Relaxed crystal structures

CsTa(AsO4)2 (C2/m), relaxed in r2SCAN:
{"group": "C2/m", "cell": {"a": 8.806, "b": 5.467, "c": 8.978, "beta": 94.46}, "sites": [["Cs", "2a", 0, 0, 0], ["Ta", "2c", 0, 0, 0.5], ["As", "4i", 0.3647, 0, 0.6924], ["O", "4i", 0.218, 0, 0.5568], ["O", "4i", 0.3178, 0, 0.864], ["O", "8j", 0.027, 0.2527, 0.3466]]}

YTaO4 (I41/a), relaxed in r2SCAN:
{"group": "I4_1/a", "origin": 2, "cell": {"a": 5.198, "c": 10.961}, "sites": [["Ta", "4a", 0, 0.25, 0.125], ["Y", "4b", 0, 0.25, 0.625], ["O", "16f", 0.1793, 1.0015, 0.2156]]}

AcTaO4 (I41/a), relaxed in r2SCAN:
{"group": "I4_1/a", "origin": 2, "cell": {"a": 5.522, "c": 12.041}, "sites": [["Ta", "4a", 0, 0.25, 0.125], ["Ac", "4b", 0, 0.25, 0.625], ["O", "16f", 0.151, 0.0092, 0.2088]]}

BaThTa2O8 (I-4), relaxed in r2SCAN:
{"group": "I-4", "cell": {"a": 5.462, "c": 11.857}, "sites": [["Ta", "2a", 0, 0, 0], ["Ta", "2d", 0, 0.5, 0.75], ["Ba", "2b", 0, 0, 0.5], ["Th", "2c", 0, 0.5, 0.25], ["O", "8g", 0.1375, 0.7565, 0.091], ["O", "8g", 0.8249, 0.7409, 0.6729]]}

LaAcTa2O8 (I-4), relaxed in r2SCAN:
{"group": "I-4", "cell": {"a": 5.467, "c": 11.82}, "sites": [["Ta", "2a", 0, 0, 0], ["Ta", "2d", 0, 0.5, 0.75], ["Ac", "2b", 0, 0, 0.5], ["La", "2c", 0, 0.5, 0.25], ["O", "8g", 0.1512, 0.7572, 0.0865], ["O", "8g", 0.8384, 0.7401, 0.6662]]}

CsMgTaO4 (I-4), relaxed in r2SCAN:
{"group": "I-4", "cell": {"a": 6.024, "c": 8.524}, "sites": [["Ta", "2a", 0, 0, 0], ["Mg", "2c", 0, 0.5, 0.25], ["Cs", "2b", 0, 0, 0.5], ["O", "8g", 0.0655, 0.2425, 0.1242]]}

AcTaO4 (C2/c), relaxed in r2SCAN:
{"group": "C2/c", "cell": {"a": 7.465, "b": 11.817, "c": 5.231, "beta": 129.46}, "sites": [["Ac", "4e", 0, 0.1324, 0.25], ["Ta", "4e", 0, 0.5974, 0.25], ["O", "8f", 0.1426, 0.3, 0.6606], ["O", "8f", 0.2274, 0.4681, 0.1818]]}
